Relaxed structures: P63/mmc InGaO3(0001) on Fd-3m C(111)

4 cells of InGaO3(0001) on 7 of C(111), with [2-1-10] along [2-31]; the film is strained by +0.2% and +0.2% in the plane and −0.1% along its normal. The learned potential PET-MAD placed the film on the substrate, for up to three pairs of terminations. DFT then relaxed up to 6 Å on each side of the interface, with the rest of the substrate held and the rest of the film rigid, and the same atoms of each slab alone.

The strained slab of P63/mmc InGaO3(0001) alone (12 Ga, 12 In and 36 O atoms), relaxed in r2SCAN+rVV10:
60
Lattice="-1.2582 6.5379 0 -5.0329 -4.3586 0 0 0 33.6" pbc="T T F"
O -0.602 0.678 7.225
O -1.231 3.947 7.225
Ga -0.98 2.3 7.917
Ga -1.609 5.569 7.917
O -1.382 2.223 9.686
O -2.011 5.492 9.686
O -3.997 0.026 9.765
O -4.626 3.294 9.765
In -2.736 -1.427 10.721
In -3.365 1.842 10.721
In -5.169 -3.59 10.883
In -5.798 -0.321 10.883
O -2.045 0.401 11.806
O -2.674 3.67 11.806
O -4.585 -1.783 11.883
O -5.215 1.486 11.883
Ga -4.569 -1.779 13.797
O -2.681 -1.416 13.798
Ga -2.052 0.4 13.797
O -0.164 0.763 13.798
Ga -5.198 1.49 13.797
O -3.31 1.853 13.798
Ga -2.681 3.669 13.797
O -0.793 4.033 13.798
O -4.569 -1.777 15.752
O -2.053 0.403 15.752
O -5.199 1.492 15.752
O -2.682 3.671 15.752
In -2.681 -1.415 16.8
In -0.165 0.765 16.8
In -3.31 1.854 16.8
In -0.794 4.034 16.8
O -3.939 0.037 17.849
O -1.423 2.216 17.849
O -4.568 3.306 17.849
O -2.052 5.485 17.849
O -2.68 -1.416 19.805
Ga -3.938 0.038 19.805
O -0.163 0.763 19.805
O -3.309 1.853 19.805
Ga -1.422 2.217 19.805
Ga -4.567 3.307 19.805
O -0.792 4.032 19.805
Ga -2.051 5.486 19.805
O -3.927 0.043 21.721
O -4.556 3.312 21.721
O -1.44 2.215 21.797
O -2.069 5.483 21.797
In -2.717 -1.42 22.725
In -3.346 1.849 22.725
In -5.15 -3.583 22.88
In -5.779 -0.314 22.88
O -4.524 -1.766 23.829
O -5.153 1.502 23.829
O -2.101 0.394 23.923
O -2.73 3.663 23.923
Ga -2.478 0.319 25.703
Ga -3.107 3.588 25.703
O -2.236 -1.33 26.4
O -2.865 1.939 26.4
